Relaxed structures from a DFT study of Si on Al's site at the antiphase boundary on (110) in AlAs (F-43m)

They can include metastable forms and reference structures, such as a clean host or a free molecule. Learned potentials proposed many of the starting structures, and made any amorphous part.

A guest at one site (Al107As108Si, charge +1), relaxed in r2SCAN:
216
Lattice="0 11.3577 0 -12.0466 0 0 0 0 36.3408" pbc="T T T"
Al -10.039 3.06 0.89
Al -6.023 3.062 0.898
Al -2.008 3.06 0.89
As -8.035 4.479 0.895
As -4.012 4.479 0.896
As 0 4.477 0.89
Al -10.035 8.733 0.901
Al -6.024 8.719 0.903
Al -2.012 8.733 0.901
As -8.027 10.146 0.888
As -4.021 10.146 0.888
As 0 10.148 0.921
Al -8.024 0.213 2.873
Al -4.024 0.213 2.873
Al 0 0.24 2.894
As -10.033 1.629 2.914
As -6.024 1.636 2.92
As -2.014 1.629 2.914
Al -8.043 5.887 2.898
Al -4.004 5.887 2.898
Al 0 5.899 2.881
As -10.047 7.326 2.937
As -6.024 7.292 2.933
As -2 7.326 2.937
Al -10.064 3.061 4.904
Al -6.024 3.068 4.921
Al -1.983 3.061 4.904
As -8.046 4.456 4.895
As -4.001 4.456 4.895
As 0 4.484 4.88
Al -10.013 8.75 4.948
Al -6.023 8.738 4.923
Al -2.034 8.75 4.948
As -8.021 10.161 4.873
As -4.026 10.161 4.873
As 0 10.189 4.95
As -10.082 1.495 6.901
As -1.966 1.495 6.9
As -6.024 1.551 6.897
As -10.036 7.214 6.889
As -6.024 7.215 6.89
As -2.011 7.214 6.89
Al -8.013 0.045 6.985
Al -4.034 0.045 6.985
Si 0 0.08 6.992
Al -8.027 5.751 6.985
Al -4.02 5.751 6.985
Al 0 5.758 6.983
Al -8.032 4.166 8.96
Al -4.015 4.166 8.96
Al 0 4.182 8.968
As -10.045 8.421 9.029
As -2.002 8.421 9.029
Al -8.013 9.852 8.981
Al -4.034 9.852 8.982
Al 0 9.874 8.958
As -10.055 2.697 9.056
As -6.024 2.711 9.065
As -1.993 2.697 9.056
As -6.024 8.375 9.059
Al -10.027 1.185 11.036
Al -6.024 1.185 11.035
Al -2.02 1.185 11.036
Al -6.024 6.846 11.024
Al -10.051 6.88 11.02
Al -1.996 6.88 11.02
As 0 11.152 11.04
As -8.049 5.459 11.053
As -3.998 5.459 11.053
As 0 5.462 11.063
As -8.027 11.133 11.074
As -4.02 11.133 11.074
As -10.04 2.629 13.025
As -6.024 2.638 13.021
As -2.007 2.629 13.025
As -10.039 8.307 13.022
As -6.024 8.294 13.02
As -2.008 8.307 13.022
Al 0 9.718 13.048
Al 0 4.047 13.066
Al -8.036 4.051 13.062
Al -4.011 4.051 13.062
Al -8.027 9.717 13.071
Al -4.02 9.717 13.071
Al -10.038 1.203 15.049
Al -6.024 1.211 15.048
Al -2.009 1.203 15.049
As 0 11.145 15.04
As -8.033 5.467 15.057
As -4.014 5.467 15.057
As 0 5.466 15.059
Al -10.04 6.884 15.051
Al -6.024 6.882 15.052
Al -2.007 6.884 15.051
As -8.028 11.145 15.057
As -4.019 11.145 15.057
As -10.039 2.622 17.058
As -6.024 2.625 17.059
As -2.008 2.622 17.058
Al -8.032 4.044 17.063
Al -4.015 4.044 17.063
Al 0 4.042 17.064
As -10.039 8.305 17.056
As -6.024 8.303 17.059
As -2.008 8.305 17.056
Al -8.03 9.724 17.064
Al -4.017 9.724 17.064
Al 0 9.724 17.053
Al -10.039 1.202 19.078
Al -6.024 1.204 19.079
Al -2.008 1.202 19.078
As -8.032 5.465 19.058
As -4.015 5.465 19.058
As 0 5.465 19.058
Al -10.039 6.883 19.077
Al -6.024 6.881 19.079
Al -2.008 6.883 19.077
As -8.031 11.144 19.059
As -4.016 11.144 19.059
As 0 11.143 19.052
As -10.039 2.624 21.093
As -6.024 2.625 21.094
As -2.008 2.624 21.093
Al -8.032 4.04 21.06
Al -4.015 4.04 21.06
Al 0 4.04 21.06
As -10.039 8.303 21.093
As -6.024 8.302 21.094
As -2.008 8.303 21.093
Al -8.031 9.719 21.061
Al -4.016 9.719 21.061
Al 0 9.719 21.057
As 0 11.134 23.049
Al -10.039 1.181 23.1
Al -6.024 1.181 23.101
Al -2.008 1.181 23.1
As -8.032 5.456 23.05
As -4.015 5.456 23.05
As 0 5.456 23.05
Al -10.039 6.86 23.1
Al -6.024 6.859 23.101
Al -2.008 6.86 23.1
As -8.031 11.135 23.051
As -4.016 11.135 23.051
As -10.039 2.716 25.063
As -6.024 2.717 25.063
As -2.008 2.716 25.063
As -10.039 8.395 25.063
As -6.024 8.395 25.063
As -2.008 8.395 25.063
Al -8.032 4.175 25.154
Al -4.015 4.175 25.154
Al 0 4.175 25.154
Al -8.031 9.854 25.154
Al -4.016 9.854 25.154
Al 0 9.854 25.154
Al -8.031 0.086 27.134
Al -4.016 0.086 27.134
Al 0 0.085 27.137
Al -8.032 5.765 27.135
Al -4.015 5.765 27.135
Al 0 5.765 27.134
As -10.039 1.545 27.227
As -6.024 1.545 27.227
As -2.008 1.545 27.227
As -10.039 7.224 27.227
As -6.024 7.223 27.227
As -2.008 7.224 27.227
Al -10.039 3.08 29.187
Al -6.024 3.081 29.187
Al -2.008 3.08 29.187
As -8.032 4.484 29.24
As -4.015 4.484 29.24
As 0 4.484 29.239
Al -10.039 8.759 29.188
Al -6.024 8.758 29.187
Al -2.008 8.759 29.188
As -8.031 10.162 29.239
As -4.016 10.162 29.239
As 0 10.163 29.244
Al -8.031 0.221 31.227
Al -4.016 0.221 31.227
Al 0 0.22 31.235
As -10.039 1.636 31.196
As -6.024 1.638 31.196
As -2.008 1.636 31.196
Al -8.032 5.899 31.229
Al -4.015 5.9 31.229
Al 0 5.9 31.228
As -10.039 7.317 31.198
As -6.024 7.315 31.196
As -2.008 7.317 31.198
Al -10.04 3.056 33.209
Al -6.024 3.058 33.209
Al -2.007 3.056 33.209
As -8.033 4.474 33.232
As -4.014 4.474 33.232
As 0 4.474 33.231
Al -10.039 8.738 33.212
Al -6.023 8.736 33.209
Al -2.008 8.738 33.212
As -8.03 10.154 33.23
As -4.017 10.154 33.23
As 0 10.155 33.244
Al -8.028 0.215 35.224
Al -4.019 0.215 35.224
Al 0 0.215 35.242
As -10.038 1.633 35.232
As -6.024 1.64 35.233
As -2.009 1.633 35.232
Al -8.033 5.896 35.225
Al -4.014 5.896 35.225
Al 0 5.897 35.222
As -10.04 7.317 35.234
As -6.024 7.312 35.23
As -2.007 7.317 35.234

A guest at one site (Al107As108Si, charge +1), relaxed in r2SCAN:
216
Lattice="0 11.3577 0 -12.0466 0 0 0 0 36.3408" pbc="T T T"
Al -10.04 3.084 0.896
Al -6.017 3.052 0.889
Al -2.015 3.052 0.889
As -8.025 4.473 0.88
As -4.016 4.474 0.884
As -0.007 4.473 0.88
Al -10.04 8.741 0.897
Al -6.035 8.728 0.913
Al -1.997 8.728 0.913
As -4.016 10.136 0.897
As -12.039 10.169 0.905
As -8.04 10.169 0.905
Al -8.007 0.217 2.911
Al -4.016 0.201 2.885
Al -0.025 0.218 2.911
As -6.014 1.637 2.918
As -2.018 1.637 2.919
Al -12.024 5.888 2.865
Al -8.055 5.888 2.865
Al -4.016 5.883 2.881
As -10.039 7.321 2.924
As -6.034 7.288 2.937
As -1.998 7.288 2.937
As -10.04 1.668 2.974
Al -6.015 3.042 4.932
Al -2.018 3.042 4.932
Si -10.04 3.069 4.924
As -11.997 4.444 4.883
As -8.082 4.444 4.883
As -4.016 4.481 4.884
Al -6.019 8.741 4.927
Al -2.014 8.741 4.927
Al -10.04 8.755 4.931
As -8.026 10.15 4.884
As -0.007 10.15 4.884
As -4.016 10.151 4.88
As -10.039 1.566 6.837
As -6.013 1.542 6.903
As -2.019 1.542 6.903
As -10.04 7.232 6.895
As -6.028 7.207 6.879
As -2.005 7.207 6.879
Al -8.014 0.089 6.967
Al -4.016 0.065 6.987
Al -0.018 0.09 6.967
Al -12.029 5.761 7.007
Al -8.05 5.761 7.007
Al -4.016 5.754 6.993
As -10.04 2.728 9.026
Al -8.021 4.176 8.98
Al -4.016 4.179 8.978
Al -0.012 4.176 8.98
As -6.041 8.395 9.04
As -1.991 8.395 9.04
Al -4.016 9.84 8.966
Al -12.03 9.868 8.971
Al -8.049 9.868 8.971
As -6.02 2.714 9.065
As -2.013 2.714 9.065
As -10.04 8.394 9.063
Al -10.04 1.177 11.012
Al -6.019 1.178 11.032
Al -2.013 1.178 11.032
Al -10.039 6.86 11.034
Al -6.029 6.868 11.022
Al -2.003 6.868 11.022
As -8.032 5.456 11.071
As -4.016 5.468 11.067
As 0 5.456 11.071
As -8.031 11.136 11.068
As -4.016 11.123 11.063
As -0.002 11.136 11.068
As -10.04 2.624 13.009
As -6.021 2.625 13.024
As -2.012 2.625 13.024
As -10.04 8.303 13.027
As -6.026 8.303 13.023
As -2.007 8.303 13.023
Al -8.03 4.038 13.067
Al -4.016 4.047 13.065
Al -0.002 4.038 13.067
Al -8.032 9.719 13.069
Al -4.016 9.717 13.068
Al 0 9.719 13.069
Al -10.039 1.202 15.041
Al -6.025 6.88 15.049
Al -2.008 6.88 15.049
Al -6.022 1.203 15.051
Al -2.01 1.203 15.051
As -8.032 5.462 15.059
As -4.016 5.465 15.059
As 0 5.462 15.059
Al -10.04 6.879 15.052
As -8.031 11.144 15.058
As -4.016 11.141 15.059
As -0.001 11.144 15.058
As -10.04 2.621 17.053
As -6.024 2.622 17.06
As -2.009 2.622 17.06
Al -8.032 4.041 17.064
Al -4.016 4.042 17.064
Al -0.001 4.041 17.064
As -10.04 8.301 17.059
As -6.025 8.301 17.058
As -2.008 8.301 17.058
Al -8.032 9.721 17.063
Al -4.016 9.72 17.064
Al 0 9.721 17.063
Al -10.04 1.201 19.075
Al -6.024 1.201 19.078
Al -2.009 1.201 19.078
As -8.032 5.463 19.059
As -4.016 5.464 19.06
As 0 5.463 19.059
Al -10.04 6.88 19.079
Al -6.024 6.88 19.078
Al -2.008 6.88 19.078
As -8.032 11.142 19.059
As -4.016 11.141 19.06
As -0.001 11.142 19.059
As -10.04 2.623 21.093
As -6.024 2.623 21.094
As -2.009 2.623 21.094
Al -8.032 4.039 21.06
Al -4.016 4.039 21.06
Al -0.001 4.039 21.06
As -10.04 8.302 21.095
As -6.024 8.302 21.094
As -2.008 8.302 21.094
Al -8.032 9.718 21.06
Al -4.016 9.717 21.06
Al 0 9.718 21.06
Al -10.04 1.181 23.1
Al -6.024 1.181 23.1
Al -2.009 1.181 23.1
As -8.032 5.455 23.051
As -4.016 5.456 23.051
As 0 5.455 23.051
Al -10.04 6.859 23.1
Al -6.024 6.859 23.1
Al -2.008 6.859 23.1
As -8.032 11.135 23.051
As -4.016 11.134 23.051
As -0.001 11.135 23.051
As -10.04 2.716 25.065
As -6.024 2.717 25.063
As -2.009 2.717 25.063
As -10.04 8.396 25.063
As -6.024 8.395 25.063
As -2.008 8.395 25.063
Al -8.032 4.175 25.154
Al -4.016 4.176 25.153
Al -0.001 4.175 25.154
Al -8.032 9.854 25.154
Al -4.016 9.854 25.153
Al -0.001 9.854 25.154
Al -8.032 0.087 27.134
Al -4.016 0.087 27.133
Al -0.001 0.087 27.134
Al -8.032 5.766 27.133
Al -4.016 5.767 27.133
Al 0 5.766 27.133
As -10.04 1.545 27.23
As -6.024 1.546 27.227
As -2.009 1.546 27.227
As -10.04 7.225 27.227
As -6.024 7.225 27.228
As -2.008 7.225 27.228
Al -10.04 3.08 29.19
Al -6.024 3.081 29.185
Al -2.009 3.081 29.185
As -8.032 4.484 29.239
As -4.016 4.486 29.239
As 0 4.484 29.239
Al -10.04 8.76 29.186
Al -6.025 8.76 29.187
Al -2.008 8.76 29.187
As -8.032 10.165 29.241
As -4.016 10.164 29.24
As 0 10.165 29.241
Al -8.031 0.224 31.229
Al -4.016 0.222 31.226
Al -0.001 0.224 31.229
As -10.04 1.64 31.206
As -6.023 1.64 31.196
As -2.009 1.64 31.196
Al -8.032 5.9 31.226
Al -4.016 5.902 31.226
Al 0 5.9 31.226
As -10.04 7.317 31.196
As -6.025 7.317 31.197
As -2.007 7.317 31.197
Al -10.04 3.059 33.22
Al -6.021 3.059 33.208
Al -2.012 3.059 33.208
As -8.031 4.475 33.231
As -4.016 4.481 33.232
As -0.001 4.475 33.231
Al -10.04 8.74 33.207
Al -6.025 8.739 33.209
Al -2.007 8.739 33.209
As -8.032 10.157 33.233
As -4.016 10.153 33.229
As 0 10.157 33.233
Al -8.028 0.217 35.227
Al -4.016 0.205 35.228
Al -0.004 0.217 35.227
As -6.02 1.633 35.228
As -2.013 1.633 35.228
Al -8.032 5.903 35.216
Al -4.016 5.904 35.224
Al -0.001 5.903 35.216
As -10.04 7.322 35.232
As -6.027 7.323 35.236
As -2.005 7.323 35.236
As -10.04 1.634 35.252

A guest at one site (Al107As108Si, charge +1), relaxed in r2SCAN:
216
Lattice="0 11.3577 0 -12.0466 0 0 0 0 36.3408" pbc="T T T"
Al -10.059 3.049 0.878
Al -6.023 3.045 0.896
Al -1.988 3.049 0.878
As -8.04 4.454 0.9
As -4.006 4.454 0.9
As 0 4.48 0.888
Al -10.017 8.733 0.925
Al -6.023 8.713 0.903
Al -2.03 8.733 0.925
As -8.021 10.15 0.881
As -4.025 10.15 0.881
As 0 10.191 0.936
Al -8.021 0.182 2.887
Al -4.026 0.182 2.887
Si 0 0.211 2.887
As -10.087 1.595 2.923
As -6.023 1.633 2.923
As -1.959 1.595 2.923
Al -8.03 5.881 2.89
Al -4.017 5.881 2.89
Al 0 5.893 2.889
As -10.037 7.306 2.928
As -6.023 7.3 2.927
As -2.01 7.306 2.928
As 0 10.203 4.835
Al -6.023 3.064 4.937
As -8.043 4.455 4.87
As -4.004 4.455 4.87
As 0 4.488 4.885
Al -6.023 8.736 4.935
Al -10.017 8.76 4.913
Al -2.03 8.76 4.913
As -8.02 10.162 4.891
As -4.026 10.162 4.891
Al -10.063 3.066 4.958
Al -1.984 3.066 4.959
As -10.032 1.541 6.908
As -6.023 1.547 6.9
As -2.014 1.541 6.908
As -10.05 7.239 6.881
As -6.023 7.205 6.886
As -1.997 7.239 6.881
Al -8.023 0.082 7.001
Al -4.024 0.082 7.001
Al 0 0.105 6.983
Al -8.046 5.758 6.974
Al -4.001 5.758 6.974
Al 0 5.769 6.993
Al -8.037 4.184 8.97
Al -4.01 4.184 8.97
Al 0 4.181 8.976
Al -8.026 9.848 8.975
Al -4.021 9.848 8.975
Al 0 9.836 8.952
As -10.04 2.72 9.066
As -6.023 2.729 9.057
As -2.007 2.72 9.066
As -10.036 8.392 9.054
As -6.023 8.38 9.051
As -2.01 8.392 9.053
Al -10.038 1.178 11.029
Al -6.023 1.187 11.026
Al -2.009 1.178 11.029
Al -10.039 6.859 11.028
Al -6.023 6.858 11.029
Al -2.008 6.859 11.028
As 0 11.131 11.046
As -8.032 5.456 11.07
As -4.015 5.456 11.07
As 0 5.456 11.072
As -8.028 11.134 11.067
As -4.019 11.134 11.067
As -10.039 2.621 13.025
As -6.023 2.624 13.026
As -2.007 2.621 13.025
As -10.038 8.305 13.022
As -6.023 8.302 13.025
As -2.008 8.305 13.022
Al -8.032 4.038 13.067
Al -4.015 4.038 13.066
Al 0 4.037 13.068
Al -8.029 9.72 13.066
Al -4.017 9.72 13.066
Al 0 9.72 13.054
Al -10.039 1.201 15.049
Al -2.008 1.201 15.049
Al -10.039 6.882 15.047
Al -6.023 6.88 15.049
Al -2.007 6.882 15.047
Al -6.023 1.202 15.05
As -8.032 5.463 15.058
As -4.015 5.463 15.058
As 0 5.463 15.059
As -8.031 11.142 15.06
As -4.016 11.142 15.06
As 0 11.141 15.051
As -10.039 2.622 17.059
As -6.023 2.623 17.06
As -2.007 2.622 17.059
Al -8.032 4.042 17.062
Al -4.015 4.042 17.062
Al 0 4.042 17.063
As -10.039 8.301 17.058
As -6.023 8.3 17.059
As -2.008 8.301 17.058
Al -8.031 9.72 17.063
Al -4.016 9.72 17.063
Al 0 9.72 17.058
Al -10.039 1.201 19.076
Al -6.023 1.202 19.077
Al -2.008 1.201 19.076
As -8.031 5.463 19.06
As -4.015 5.463 19.059
As 0 5.463 19.06
Al -10.039 6.881 19.076
Al -6.023 6.88 19.077
Al -2.008 6.881 19.076
As -8.031 11.142 19.06
As -4.016 11.142 19.06
As 0 11.141 19.057
As -10.039 2.623 21.094
As -6.023 2.624 21.094
As -2.007 2.623 21.094
Al -8.031 4.039 21.059
Al -4.015 4.039 21.059
Al 0 4.039 21.059
As -10.039 8.303 21.094
As -6.023 8.302 21.094
As -2.008 8.303 21.094
Al -8.031 9.718 21.058
Al -4.016 9.718 21.059
Al 0 9.719 21.058
Al -10.039 1.181 23.098
Al -6.023 1.181 23.098
Al -2.008 1.181 23.098
As -8.031 5.456 23.051
As -4.015 5.456 23.051
As 0 5.456 23.051
Al -10.039 6.86 23.098
Al -6.023 6.86 23.098
Al -2.008 6.86 23.098
As -8.031 11.135 23.051
As -4.016 11.135 23.051
As 0 11.134 23.052
As -10.039 2.717 25.062
As -6.023 2.718 25.062
As -2.007 2.717 25.062
As -10.039 8.396 25.063
As -6.023 8.395 25.062
As -2.008 8.396 25.063
Al -8.032 4.176 25.152
Al -4.015 4.176 25.152
Al 0 4.176 25.152
Al -8.031 9.855 25.152
Al -4.016 9.855 25.152
Al 0 9.854 25.155
Al -8.03 0.088 27.131
Al -4.016 0.088 27.131
Al 0 0.086 27.137
Al -8.032 5.767 27.132
Al -4.015 5.767 27.132
Al 0 5.767 27.132
As -10.039 1.546 27.226
As -6.023 1.548 27.226
As -2.008 1.546 27.226
As -10.039 7.226 27.228
As -6.023 7.225 27.226
As -2.007 7.226 27.228
Al -10.039 3.08 29.183
Al -6.023 3.083 29.183
Al -2.007 3.08 29.183
As -8.032 4.485 29.24
As -4.014 4.485 29.24
As 0 4.485 29.239
Al -10.038 8.762 29.186
Al -6.023 8.76 29.183
Al -2.008 8.762 29.186
As -8.03 10.165 29.238
As -4.016 10.165 29.238
As 0 10.165 29.248
Al -8.028 0.222 31.224
Al -4.019 0.223 31.224
Al 0 0.223 31.237
As -10.038 1.637 31.195
As -6.023 1.643 31.197
As -2.008 1.637 31.195
Al -8.032 5.903 31.225
Al -4.015 5.903 31.225
Al 0 5.903 31.223
As -10.04 7.319 31.198
As -6.023 7.316 31.194
As -2.007 7.319 31.198
Al -10.038 3.065 33.198
Al -6.023 3.066 33.207
Al -2.008 3.065 33.198
As -8.034 4.483 33.234
As -4.013 4.483 33.234
As 0 4.481 33.23
Al -10.036 8.738 33.21
Al -6.023 8.726 33.21
Al -2.011 8.738 33.21
As -8.027 10.15 33.227
As -4.019 10.15 33.227
As 0 10.152 33.252
Al -8.024 0.213 35.214
Al -4.023 0.213 35.214
Al 0 0.247 35.221
As -10.031 1.637 35.219
As -6.023 1.638 35.224
As -2.015 1.637 35.219
Al -8.041 5.89 35.237
Al -4.005 5.89 35.237
Al 0 5.901 35.222
As -10.047 7.331 35.244
As -6.023 7.3 35.236
As -1.999 7.331 35.244

A guest at one site (Al107As108Si, charge +1), relaxed in r2SCAN:
216
Lattice="0 11.3577 0 -12.0466 0 0 0 0 36.3408" pbc="T T T"
Al -6.013 3.02 0.905
Al -2.019 3.02 0.905
Si -10.04 3.054 0.9
As -11.999 4.436 0.89
As -8.08 4.435 0.89
As -4.016 4.474 0.891
Al -10.04 8.73 0.906
Al -6.021 8.718 0.906
Al -2.011 8.718 0.906
As -8.028 10.141 0.889
As -4.016 10.14 0.89
As -0.004 10.142 0.889
Al -8.01 0.219 2.865
Al -4.016 0.2 2.891
Al -0.022 0.22 2.866
As -6.014 1.635 2.932
As -2.018 1.635 2.932
As -10.039 1.673 2.863
Al -12.025 5.89 2.917
Al -8.053 5.89 2.916
Al -4.016 5.886 2.899
As -10.039 7.322 2.929
As -6.034 7.294 2.917
As -1.998 7.294 2.916
Al -10.039 3.098 4.939
Al -6.017 3.073 4.947
Al -2.015 3.073 4.947
As -8.026 4.478 4.893
As -4.016 4.482 4.89
As -0.006 4.478 4.893
Al -10.039 8.765 4.94
Al -6.036 8.756 4.924
Al -1.996 8.756 4.924
As -4.016 10.147 4.876
As -12.036 10.182 4.869
As -8.043 10.183 4.869
As -10.039 1.535 6.878
As -6.02 1.541 6.898
As -2.011 1.541 6.898
As -10.039 7.23 6.894
As -6.028 7.233 6.889
As -2.004 7.232 6.889
Al -8.028 0.084 6.991
Al -4.016 0.075 6.988
Al -0.004 0.084 6.991
Al -8.032 5.772 6.998
Al -4.016 5.775 6.991
Al -0.001 5.772 6.998
As -10.039 2.717 9.043
Al -8.03 4.175 8.971
Al -4.016 4.182 8.971
Al -0.002 4.175 8.971
Al -8.032 9.854 8.973
Al -4.016 9.853 8.973
Al 0 9.854 8.973
As -6.021 2.718 9.058
As -2.011 2.718 9.058
As -10.039 8.396 9.061
As -6.025 8.396 9.058
As -2.007 8.395 9.058
Al -10.039 1.182 11.02
Al -6.023 1.182 11.028
Al -2.009 1.182 11.027
Al -10.039 6.858 11.028
Al -6.025 6.859 11.027
Al -2.007 6.859 11.027
As -8.032 5.453 11.069
As -4.016 5.456 11.071
As 0 5.453 11.069
As -8.031 11.137 11.068
As -4.016 11.135 11.069
As -0.001 11.137 11.068
As -10.039 2.623 13.021
As -6.023 2.624 13.026
As -2.008 2.624 13.026
As -10.039 8.303 13.025
As -6.024 8.303 13.024
As -2.008 8.303 13.024
Al -8.032 4.039 13.066
Al -4.016 4.04 13.067
Al 0 4.039 13.066
Al -8.032 9.719 13.064
Al -4.016 9.718 13.065
Al 0 9.719 13.064
Al -10.039 1.201 15.046
Al -6.024 1.201 15.048
Al -2.008 1.201 15.048
Al -10.039 6.881 15.048
Al -6.024 6.881 15.048
Al -2.008 6.881 15.048
As -8.032 5.463 15.06
As -4.016 5.464 15.06
As 0 5.463 15.06
As -8.032 11.142 15.059
As -4.016 11.141 15.06
As 0 11.142 15.059
As -10.039 2.622 17.059
As -6.024 2.622 17.06
As -2.008 2.622 17.06
Al -8.032 4.041 17.062
Al -4.016 4.042 17.062
Al 0 4.041 17.062
As -10.039 8.301 17.06
As -6.024 8.301 17.06
As -2.008 8.301 17.06
Al -8.032 9.721 17.062
Al -4.016 9.72 17.062
Al 0 9.721 17.062
Al -10.039 1.202 19.076
Al -6.024 1.202 19.076
Al -2.008 1.202 19.076
As -8.032 5.463 19.06
As -4.016 5.464 19.06
As 0 5.463 19.06
Al -10.039 6.88 19.076
Al -6.024 6.88 19.076
Al -2.008 6.88 19.076
As -8.032 11.142 19.06
As -4.016 11.142 19.06
As 0 11.142 19.06
As -10.039 2.623 21.096
As -6.024 2.624 21.095
As -2.008 2.624 21.095
Al -8.032 4.039 21.058
Al -4.016 4.04 21.058
Al 0 4.039 21.058
As -10.039 8.303 21.095
As -6.024 8.303 21.095
As -2.008 8.302 21.095
Al -8.032 9.719 21.058
Al -4.016 9.718 21.057
Al 0 9.719 21.058
Al -10.039 1.181 23.099
Al -6.023 1.181 23.096
Al -2.008 1.181 23.096
As -8.032 5.456 23.051
As -4.016 5.457 23.051
As 0 5.456 23.051
Al -10.039 6.86 23.097
Al -6.024 6.86 23.097
Al -2.008 6.86 23.097
As -8.031 11.135 23.052
As -4.016 11.134 23.051
As 0 11.135 23.052
As -10.039 2.717 25.068
As -6.023 2.718 25.062
As -2.009 2.718 25.061
As -10.039 8.397 25.063
As -6.024 8.396 25.063
As -2.008 8.396 25.063
Al -8.031 4.176 25.151
Al -4.016 4.177 25.15
Al -0.001 4.176 25.151
Al -8.032 9.856 25.152
Al -4.016 9.855 25.151
Al 0 9.856 25.152
Al -8.031 0.089 27.132
Al -4.016 0.088 27.13
Al -0.001 0.089 27.132
Al -8.032 5.766 27.13
Al -4.016 5.768 27.13
Al 0 5.765 27.13
As -10.039 1.545 27.234
As -6.023 1.548 27.226
As -2.009 1.548 27.226
As -10.039 7.225 27.226
As -6.025 7.225 27.227
As -2.007 7.225 27.227
Al -10.039 3.08 29.194
Al -6.021 3.082 29.182
Al -2.011 3.082 29.182
As -8.031 4.483 29.239
As -4.016 4.491 29.24
As -0.001 4.483 29.239
Al -10.039 8.761 29.18
Al -6.025 8.761 29.183
Al -2.007 8.761 29.183
As -8.033 10.166 29.241
As -4.016 10.162 29.237
As 0.001 10.166 29.241
Al -8.028 0.223 31.227
Al -4.016 0.209 31.228
Al -0.004 0.222 31.227
As -10.039 1.636 31.218
As -6.019 1.634 31.192
As -2.012 1.634 31.192
Al -8.031 5.907 31.216
Al -4.016 5.908 31.225
Al -0.001 5.907 31.216
As -10.039 7.322 31.196
As -6.027 7.324 31.2
As -2.005 7.324 31.2
Al -10.039 3.087 33.206
Al -6.017 3.053 33.198
Al -2.016 3.053 33.198
As -8.024 4.475 33.22
As -4.016 4.476 33.224
As -0.008 4.475 33.219
Al -10.039 8.743 33.206
Al -6.035 8.731 33.222
Al -1.997 8.731 33.222
As -4.016 10.139 33.235
As -12.038 10.171 33.243
As -8.04 10.171 33.242
Al -4.016 0.197 35.228
As -6.013 1.637 35.223
As -2.018 1.637 35.223
Al -12.026 5.888 35.205
Al -8.053 5.888 35.205
Al -4.016 5.883 35.222
As -10.039 7.322 35.228
As -6.033 7.294 35.241
As -1.999 7.294 35.241
Al -8.008 0.216 35.25
Al -0.023 0.216 35.25
As -10.039 1.673 35.281
